Tetragonal BaCaTiSe4 from first principles

This crystal was modelled from BaZnTiSe4 (P4/nbm; itself a constructed crystal) by replacing Zn by Ca.

How was it computed?
Structure relaxed by r2SCAN in a DFT program. Also run on that structure: the hybrid HSE06. Relaxed separately: PBEsol and the machine-learned potential SevenNet-0.

Computing times, on virtual CPUs of a shared Intel Xeon server
Method | k-points | One run
r2SCAN | 3×3×4 | 1.9 min on 1 CPU
PBEsol | 3×3×4 | 78 s on 1 CPU
r2SCAN+SOC | 3×3×4 | 76 s on 4 CPUs
HSE06 | 2×2×3 | 84 s on 2 CPUs
DD-r2SCANH | 2×2×3 | 3.2 min on 2 CPUs
SevenNet-0 | n/a | under 1 s on 1 CPU
One run is the wall time to compute the 14-atom cell from scratch, at fixed geometry with those k-points, plus any analysis of its bands, orbitals and charges, which differs between methods. One run of DD-r2SCANH leaves out the run for its permittivity.

A machine-learned potential finds that this structure, once disturbed, distorts and gains at least 33 meV per atom.

Where are the atoms?
The crystal is tetragonal, P4/nbm (No. 125, origin choice 1), with a = 8.231 Å, c = 7.244 Å. Its sites are Ti 2c (0, 1/2, 0); Ca 2d (0, 1/2, 1/2); Se 8m (0.162, 0.338, 0.206); Ba 2a (0, 0, 0). Ca has 4 Se at 2.84 Å.

What is known of its stability?
At 0 K, r2SCAN finds no imaginary vibration at the zone centre, though PBEsol finds it unstable against strain.

What does the calculation predict?
Property | r2SCAN | HSE06 | PBEsol | SevenNet-0
Band gap (eV) | 2.11 | 2.80 | 1.75 | n/a
Formation energy (eV/atom) | −1.808 | n/a | −1.531 | −1.591
Volume per atom (Å³) | 35.05 | n/a | 33.38 | 35.11
Mean static permittivity | 7.3 | n/a | 8.0 | n/a
Harmonic-mean electron mass (m_e) | 1.386 | n/a | 1.294 | n/a
Long-wavelength refractive index | 2.08 | n/a | 2.23 | n/a
Highest TO phonon at Γ (cm⁻¹) | 363 | n/a | 359 | 324

In r2SCAN the gap is indirect; the valence edge is mainly Se p; the conduction edge is mainly Ti d. The hybrid DD-r2SCANH in a DFT program disagrees on the band gap, giving 3.57 eV.